Relaxed structures from a DFT study of OH adsorbed on Mo(110) precovered with 1.7 (CH3)3CN per nm²

They can include metastable forms and reference structures, such as a clean host or a free molecule. Learned potentials proposed many of the starting structures, and made any amorphous part.

A slab (C12H28Mo100N3O), relaxed in rev-vdW-DF2 with the first 50 atoms held:
144
Lattice="13.6343 0 0 -4.5448 12.8545 0 0 0 25" pbc="T T F"
Mo 0 0 6
Mo 2.727 0 6
Mo 5.454 0 6
Mo 8.181 0 6
Mo 10.907 0 6
Mo -0.909 2.571 6
Mo 1.818 2.571 6
Mo 4.545 2.571 6
Mo 7.272 2.571 6
Mo 9.998 2.571 6
Mo -1.818 5.142 6
Mo 0.909 5.142 6
Mo 3.636 5.142 6
Mo 6.363 5.142 6
Mo 9.089 5.142 6
Mo -2.727 7.713 6
Mo 0 7.713 6
Mo 2.727 7.713 6
Mo 5.454 7.713 6
Mo 8.181 7.713 6
Mo -3.636 10.284 6
Mo -0.909 10.284 6
Mo 1.818 10.284 6
Mo 4.545 10.284 6
Mo 7.272 10.284 6
Mo 0.909 1.286 8.226
Mo 3.636 1.286 8.226
Mo 6.363 1.286 8.226
Mo 9.089 1.286 8.226
Mo 11.816 1.286 8.226
Mo 0 3.856 8.226
Mo 2.727 3.856 8.226
Mo 5.454 3.856 8.226
Mo 8.181 3.856 8.226
Mo 10.907 3.856 8.226
Mo -0.909 6.427 8.226
Mo 1.818 6.427 8.226
Mo 4.545 6.427 8.226
Mo 7.272 6.427 8.226
Mo 9.999 6.427 8.226
Mo -1.818 8.998 8.226
Mo 0.909 8.998 8.226
Mo 3.636 8.998 8.226
Mo 6.363 8.998 8.226
Mo 9.089 8.998 8.226
Mo -2.727 11.569 8.226
Mo 0 11.569 8.226
Mo 2.727 11.569 8.226
Mo 5.454 11.569 8.226
Mo 8.181 11.569 8.226
Mo -1.806 5.132 10.412
Mo 3.643 5.16 10.431
Mo 6.356 5.154 10.435
Mo -3.636 10.287 10.449
Mo 1.835 10.29 10.419
Mo 3.644 12.833 10.408
Mo 9.069 12.843 10.419
Mo 2.706 0.001 10.458
Mo 5.446 0.004 10.469
Mo -0.91 2.571 10.481
Mo 1.825 2.561 10.475
Mo 4.537 2.578 10.492
Mo 7.269 2.563 10.477
Mo 9.989 2.571 10.469
Mo 0.905 5.144 10.482
Mo 9.093 5.143 10.468
Mo -2.722 7.709 10.472
Mo -0.004 7.721 10.471
Mo 2.722 7.721 10.469
Mo 5.458 7.716 10.454
Mo 8.18 7.717 10.454
Mo -0.901 10.287 10.47
Mo 4.549 10.278 10.458
Mo 7.271 10.277 10.456
Mo 6.357 12.853 10.466
Mo 6.446 1.206 12.59
Mo 11.902 1.238 12.597
Mo 9.09 1.29 12.646
Mo -0.108 3.916 12.646
Mo 2.649 3.902 12.643
Mo 5.423 3.853 12.637
Mo 8.157 3.914 12.622
Mo 1.872 6.37 12.621
Mo 4.553 6.381 12.588
Mo 7.25 6.427 12.595
Mo 9.981 6.442 12.567
Mo 0.908 8.996 12.64
Mo 3.619 8.994 12.587
Mo 6.375 8.984 12.59
Mo 9.088 9.013 12.602
Mo -2.706 11.595 12.58
Mo 0.003 11.564 12.572
Mo 2.738 11.557 12.575
Mo 5.45 11.579 12.585
Mo 8.207 11.58 12.584
Mo 0.924 1.3 12.652
Mo 3.643 1.295 12.738
Mo 10.915 3.865 12.663
Mo -0.928 6.421 12.66
Mo -1.86 9.023 12.653
N 9.492 2.903 13.923
N -0.472 8.074 13.929
N 2.225 2.305 13.967
O 5.234 2.149 14.052
H 5.372 2.088 15.015
H 0.302 3.698 15.254
H 11.31 1.593 15.435
H -0.069 1.954 15.444
C 2.064 2.423 15.449
C 9.528 2.847 15.415
H 1.146 6.481 15.373
C -0.381 8.034 15.421
H 9.782 0.677 15.527
H 2.701 4.511 15.515
H 1.804 8.141 15.502
H 7.596 1.869 15.6
H 7.512 3.663 15.604
H 11.263 4.143 15.571
H 9.703 5.01 15.638
H -1.359 6.099 15.573
H 0.228 10.123 15.594
H 1.776 0.281 15.735
H -2.479 7.486 15.666
H -1.534 9.867 15.686
C 0.603 2.762 15.772
H 4.016 3.369 15.84
C 0.989 7.477 15.831
H 3.469 0.797 15.871
C 10.291 1.595 15.863
C 8.09 2.79 15.954
C 2.946 3.553 16.004
C 10.229 4.096 15.955
C -1.484 7.121 15.968
C -0.556 9.452 15.98
C 2.431 1.085 16.106
H 0.463 2.923 16.853
H 1.053 7.358 16.925
H 10.382 1.564 16.961
H 8.094 2.788 17.055
H 2.78 3.666 17.087
H 10.271 4.075 17.056
H -1.441 7.077 17.068
H -0.497 9.437 17.08
H 2.325 1.151 17.2

A slab (C12H28Mo100N3O), relaxed in rev-vdW-DF2 with the first 50 atoms held:
144
Lattice="13.6343 0 0 -4.5448 12.8545 0 0 0 25" pbc="T T F"
Mo 0 0 6
Mo 2.727 0 6
Mo 5.454 0 6
Mo 8.181 0 6
Mo 10.907 0 6
Mo -0.909 2.571 6
Mo 1.818 2.571 6
Mo 4.545 2.571 6
Mo 7.272 2.571 6
Mo 9.998 2.571 6
Mo -1.818 5.142 6
Mo 0.909 5.142 6
Mo 3.636 5.142 6
Mo 6.363 5.142 6
Mo 9.089 5.142 6
Mo -2.727 7.713 6
Mo 0 7.713 6
Mo 2.727 7.713 6
Mo 5.454 7.713 6
Mo 8.181 7.713 6
Mo -3.636 10.284 6
Mo -0.909 10.284 6
Mo 1.818 10.284 6
Mo 4.545 10.284 6
Mo 7.272 10.284 6
Mo 0.909 1.286 8.226
Mo 3.636 1.286 8.226
Mo 6.363 1.286 8.226
Mo 9.089 1.286 8.226
Mo 11.816 1.286 8.226
Mo 0 3.856 8.226
Mo 2.727 3.856 8.226
Mo 5.454 3.856 8.226
Mo 8.181 3.856 8.226
Mo 10.907 3.856 8.226
Mo -0.909 6.427 8.226
Mo 1.818 6.427 8.226
Mo 4.545 6.427 8.226
Mo 7.272 6.427 8.226
Mo 9.999 6.427 8.226
Mo -1.818 8.998 8.226
Mo 0.909 8.998 8.226
Mo 3.636 8.998 8.226
Mo 6.363 8.998 8.226
Mo 9.089 8.998 8.226
Mo -2.727 11.569 8.226
Mo 0 11.569 8.226
Mo 2.727 11.569 8.226
Mo 5.454 11.569 8.226
Mo 8.181 11.569 8.226
Mo -1.801 5.128 10.398
Mo 6.358 5.129 10.435
Mo 3.638 5.164 10.429
Mo -3.623 10.29 10.441
Mo 1.836 10.29 10.425
Mo 4.543 10.285 10.447
Mo 3.639 12.839 10.429
Mo 9.071 12.843 10.428
Mo 2.721 0.001 10.465
Mo 10.898 -0.001 10.468
Mo -0.907 2.568 10.477
Mo 1.825 2.567 10.475
Mo 4.542 2.575 10.465
Mo 7.279 2.56 10.468
Mo 9.991 2.567 10.476
Mo 0.912 5.142 10.482
Mo 9.091 5.139 10.468
Mo -2.723 7.713 10.471
Mo 0 7.72 10.473
Mo 2.724 7.723 10.465
Mo 5.465 7.714 10.467
Mo 8.179 7.714 10.474
Mo -0.895 10.28 10.469
Mo 7.274 10.272 10.469
Mo 0.916 12.85 10.453
Mo 10.074 6.375 12.549
Mo 11.909 1.241 12.607
Mo 3.688 1.252 12.647
Mo 6.367 1.282 12.575
Mo -0.083 3.912 12.621
Mo 5.467 3.862 12.577
Mo 8.14 3.906 12.646
Mo 1.887 6.353 12.618
Mo 4.529 6.399 12.575
Mo 7.292 6.417 12.643
Mo 0.905 8.988 12.646
Mo 3.627 8.992 12.592
Mo 6.299 9.044 12.62
Mo -2.729 11.553 12.579
Mo 0.008 11.562 12.574
Mo 2.744 11.558 12.573
Mo 5.459 11.578 12.598
Mo 8.207 11.592 12.581
Mo 0.93 1.298 12.656
Mo 9.103 1.292 12.656
Mo 2.718 3.838 12.655
Mo 10.916 3.854 12.663
Mo -0.905 6.41 12.661
Mo -1.873 9.007 12.657
Mo 9.112 8.979 12.651
N 2.344 2.2 13.943
N 9.496 2.929 13.933
N -0.471 8.051 13.933
O 7.593 8.126 14.055
H 7.492 8.199 15.021
C 2.308 2.253 15.435
C 9.522 2.874 15.427
H 0.702 3.728 15.44
H 1.154 6.443 15.366
C -0.387 7.985 15.424
H 8.755 0.829 15.537
H 11.224 1.514 15.465
H 1.794 8.109 15.513
H 1.803 0.139 15.639
H 0.146 2.031 15.568
H 7.492 2.089 15.59
H 4.388 2.889 15.618
H 11.663 3.245 15.57
H 3.221 4.236 15.551
H 9.864 5.019 15.634
H -1.365 6.037 15.556
H 0.207 10.075 15.628
H 3.554 0.475 15.667
H 8.143 4.55 15.652
H -2.482 7.426 15.655
H -1.553 9.808 15.706
C 0.985 7.434 15.833
C 8.51 1.833 15.925
C 10.929 2.49 15.894
C 0.927 2.74 15.886
C 3.389 3.218 15.944
C 2.569 0.847 15.995
C 9.152 4.255 15.986
C -1.489 7.058 15.957
C -0.575 9.395 16.002
H 1.047 7.306 16.926
H 8.518 1.787 17.025
H 10.97 2.407 16.992
H 0.883 2.842 16.983
H 3.373 3.264 17.044
H 2.55 0.865 17.096
H 9.166 4.238 17.087
H -1.45 7.006 17.057
H -0.522 9.367 17.102

A slab (C12H28Mo100N3O), relaxed in rev-vdW-DF2 with the first 50 atoms held:
144
Lattice="13.6343 0 0 -4.5448 12.8545 0 0 0 25" pbc="T T F"
Mo 0 0 6
Mo 2.727 0 6
Mo 5.454 0 6
Mo 8.181 0 6
Mo 10.907 0 6
Mo -0.909 2.571 6
Mo 1.818 2.571 6
Mo 4.545 2.571 6
Mo 7.272 2.571 6
Mo 9.998 2.571 6
Mo -1.818 5.142 6
Mo 0.909 5.142 6
Mo 3.636 5.142 6
Mo 6.363 5.142 6
Mo 9.089 5.142 6
Mo -2.727 7.713 6
Mo 0 7.713 6
Mo 2.727 7.713 6
Mo 5.454 7.713 6
Mo 8.181 7.713 6
Mo -3.636 10.284 6
Mo -0.909 10.284 6
Mo 1.818 10.284 6
Mo 4.545 10.284 6
Mo 7.272 10.284 6
Mo 0.909 1.286 8.226
Mo 3.636 1.286 8.226
Mo 6.363 1.286 8.226
Mo 9.089 1.286 8.226
Mo 11.816 1.286 8.226
Mo 0 3.856 8.226
Mo 2.727 3.856 8.226
Mo 5.454 3.856 8.226
Mo 8.181 3.856 8.226
Mo 10.907 3.856 8.226
Mo -0.909 6.427 8.226
Mo 1.818 6.427 8.226
Mo 4.545 6.427 8.226
Mo 7.272 6.427 8.226
Mo 9.999 6.427 8.226
Mo -1.818 8.998 8.226
Mo 0.909 8.998 8.226
Mo 3.636 8.998 8.226
Mo 6.363 8.998 8.226
Mo 9.089 8.998 8.226
Mo -2.727 11.569 8.226
Mo 0 11.569 8.226
Mo 2.727 11.569 8.226
Mo 5.454 11.569 8.226
Mo 8.181 11.569 8.226
Mo 1.828 2.562 10.408
Mo 7.26 2.596 10.424
Mo -0.001 7.712 10.448
Mo 5.469 7.717 10.423
Mo 8.178 7.712 10.448
Mo -0.928 10.275 10.426
Mo 7.275 10.268 10.427
Mo 2.728 0.001 10.479
Mo 8.176 0.009 10.466
Mo -0.902 2.577 10.463
Mo 4.542 2.571 10.485
Mo 9.986 2.582 10.459
Mo -1.813 5.134 10.456
Mo 0.916 5.134 10.469
Mo 3.634 5.147 10.476
Mo 6.365 5.14 10.469
Mo 9.098 5.134 10.468
Mo 2.738 7.709 10.468
Mo 10.906 7.708 10.461
Mo 1.811 10.284 10.465
Mo 4.552 10.278 10.452
Mo 9.991 10.287 10.47
Mo 6.371 12.846 10.459
Mo 0.914 12.852 10.474
Mo 9.083 12.853 10.473
Mo 9.082 1.238 12.547
Mo 10.02 6.482 12.548
Mo 3.545 1.35 12.624
Mo 6.345 1.273 12.646
Mo 11.773 1.314 12.629
Mo 5.543 3.787 12.629
Mo -0.019 3.87 12.574
Mo -0.901 6.431 12.597
Mo 4.547 6.41 12.642
Mo 7.255 6.438 12.583
Mo -1.783 9.013 12.593
Mo 0.914 8.991 12.582
Mo 3.643 8.995 12.578
Mo 6.375 8.991 12.574
Mo 9.083 9.026 12.593
Mo -2.631 11.524 12.608
Mo 5.458 11.553 12.572
Mo 0.911 1.299 12.654
Mo 2.715 3.841 12.652
Mo 10.905 3.804 12.664
Mo 8.153 3.87 12.673
Mo 1.782 6.445 12.653
Mo 2.767 11.532 12.652
Mo 0.01 11.579 12.658
Mo 8.198 11.571 12.654
N 13.124 0.358 13.921
N 3.159 5.477 13.926
N 1.416 12.491 13.936
O 9.54 3.825 14.311
H 9.486 4.625 14.871
H 4.733 3.815 15.346
C 13.132 0.311 15.415
H 4.391 1.278 15.388
C 3.247 5.408 15.417
C 1.372 12.577 15.426
H 6.923 1.663 15.502
H 2.203 3.496 15.548
H 5.431 5.458 15.491
H 8.066 11.044 15.515
H -3.205 12.004 15.497
H -0.799 12.469 15.538
H 8.026 0.262 15.611
H 1.587 0.918 15.574
H 11.561 1.819 15.599
H -0.42 2.484 15.628
H 3.913 7.477 15.611
H 6.661 12.146 15.565
H 1.132 4.921 15.662
H 2.145 7.27 15.708
H 0.759 10.497 15.665
H 2.525 10.743 15.702
C 4.602 4.81 15.817
C 0.933 0.094 15.904
C 4.558 0.287 15.854
C 7.04 0.647 15.92
C 7.701 12.011 15.903
C 12.589 1.64 15.959
C 2.116 4.519 15.954
C 3.111 6.824 15.995
C 1.558 11.171 16.015
H 4.505 0.412 16.948
H 4.668 4.677 16.908
H 0.967 0.035 17.003
H 7.019 0.723 17.018
H 7.707 11.962 17.003
H 12.571 1.623 17.06
H 2.162 4.46 17.053
H 3.174 6.797 17.094
H 1.531 11.211 17.115

A slab (C12H28Mo100N3O), relaxed in rev-vdW-DF2 with the first 50 atoms held:
144
Lattice="13.6343 0 0 -4.5448 12.8545 0 0 0 25" pbc="T T F"
Mo 0 0 6
Mo 2.727 0 6
Mo 5.454 0 6
Mo 8.181 0 6
Mo 10.907 0 6
Mo -0.909 2.571 6
Mo 1.818 2.571 6
Mo 4.545 2.571 6
Mo 7.272 2.571 6
Mo 9.998 2.571 6
Mo -1.818 5.142 6
Mo 0.909 5.142 6
Mo 3.636 5.142 6
Mo 6.363 5.142 6
Mo 9.089 5.142 6
Mo -2.727 7.713 6
Mo 0 7.713 6
Mo 2.727 7.713 6
Mo 5.454 7.713 6
Mo 8.181 7.713 6
Mo -3.636 10.284 6
Mo -0.909 10.284 6
Mo 1.818 10.284 6
Mo 4.545 10.284 6
Mo 7.272 10.284 6
Mo 0.909 1.286 8.226
Mo 3.636 1.286 8.226
Mo 6.363 1.286 8.226
Mo 9.089 1.286 8.226
Mo 11.816 1.286 8.226
Mo 0 3.856 8.226
Mo 2.727 3.856 8.226
Mo 5.454 3.856 8.226
Mo 8.181 3.856 8.226
Mo 10.907 3.856 8.226
Mo -0.909 6.427 8.226
Mo 1.818 6.427 8.226
Mo 4.545 6.427 8.226
Mo 7.272 6.427 8.226
Mo 9.999 6.427 8.226
Mo -1.818 8.998 8.226
Mo 0.909 8.998 8.226
Mo 3.636 8.998 8.226
Mo 6.363 8.998 8.226
Mo 9.089 8.998 8.226
Mo -2.727 11.569 8.226
Mo 0 11.569 8.226
Mo 2.727 11.569 8.226
Mo 5.454 11.569 8.226
Mo 8.181 11.569 8.226
Mo -1.804 5.132 10.405
Mo 3.638 5.148 10.41
Mo 6.35 5.144 10.449
Mo -3.633 10.286 10.449
Mo 1.832 10.293 10.414
Mo 7.286 10.283 10.444
Mo 3.638 12.838 10.422
Mo 9.071 12.847 10.428
Mo 0.915 12.851 10.447
Mo 2.719 -0.001 10.466
Mo -0.906 2.568 10.482
Mo 1.826 2.563 10.475
Mo 4.541 2.573 10.463
Mo 7.278 2.561 10.465
Mo 9.991 2.568 10.474
Mo 0.915 5.141 10.486
Mo 9.098 5.14 10.461
Mo -2.719 7.707 10.47
Mo -0.001 7.721 10.471
Mo 2.731 7.718 10.482
Mo 5.457 7.718 10.473
Mo 8.179 7.719 10.459
Mo -0.9 10.281 10.466
Mo 4.555 10.274 10.472
Mo 6.355 12.853 10.473
Mo 11.921 1.235 12.616
Mo 3.688 1.255 12.643
Mo 6.37 1.282 12.575
Mo -0.086 3.912 12.62
Mo 5.455 3.873 12.578
Mo 8.154 3.873 12.646
Mo 1.882 6.335 12.6
Mo 4.55 6.383 12.647
Mo 7.333 6.373 12.582
Mo 10.012 6.429 12.575
Mo 0.914 8.991 12.642
Mo 3.558 9.044 12.617
Mo 6.404 8.977 12.642
Mo 9.068 8.998 12.601
Mo -2.724 11.557 12.576
Mo 0.011 11.571 12.576
Mo 2.742 11.563 12.573
Mo 5.458 11.601 12.583
Mo 8.197 11.564 12.587
Mo 0.926 1.298 12.661
Mo 9.105 1.285 12.652
Mo 2.739 3.85 12.66
Mo 10.916 3.862 12.656
Mo -0.918 6.411 12.659
Mo -1.849 9.013 12.656
N 2.339 2.211 13.938
N 9.512 2.915 13.934
N -0.461 8.05 13.929
O 4.886 8.11 14.027
H 4.856 8.145 15
H 11.142 1.38 15.446
C 2.308 2.263 15.432
C 9.534 2.854 15.428
H 0.78 3.82 15.439
H 1.286 6.562 15.354
C -0.368 7.985 15.419
H 8.619 0.87 15.533
H -1.202 5.972 15.546
H 1.793 8.275 15.497
H 1.685 0.18 15.632
H 0.141 2.154 15.57
H 7.452 2.22 15.588
H 4.42 2.784 15.613
H 11.691 3.078 15.579
H 3.328 4.192 15.555
H 10.033 4.967 15.64
H 0.075 10.112 15.63
H 3.452 0.417 15.658
H 8.285 4.629 15.663
H -2.416 7.276 15.666
H -1.662 9.719 15.705
C 1.043 7.537 15.823
C 8.448 1.889 15.922
C 10.911 2.366 15.89
C 0.955 2.823 15.886
C 3.44 3.165 15.943
C 2.49 0.844 15.988
C 9.269 4.256 15.992
C -1.396 6.979 15.955
C -0.657 9.376 16.001
H 1.117 7.415 16.916
H 8.452 1.841 17.023
H 10.945 2.263 16.986
H 0.919 2.927 16.982
H 3.429 3.205 17.043
H 2.474 0.86 17.089
H 9.285 4.236 17.093
H -1.343 6.922 17.054
H -0.606 9.35 17.101
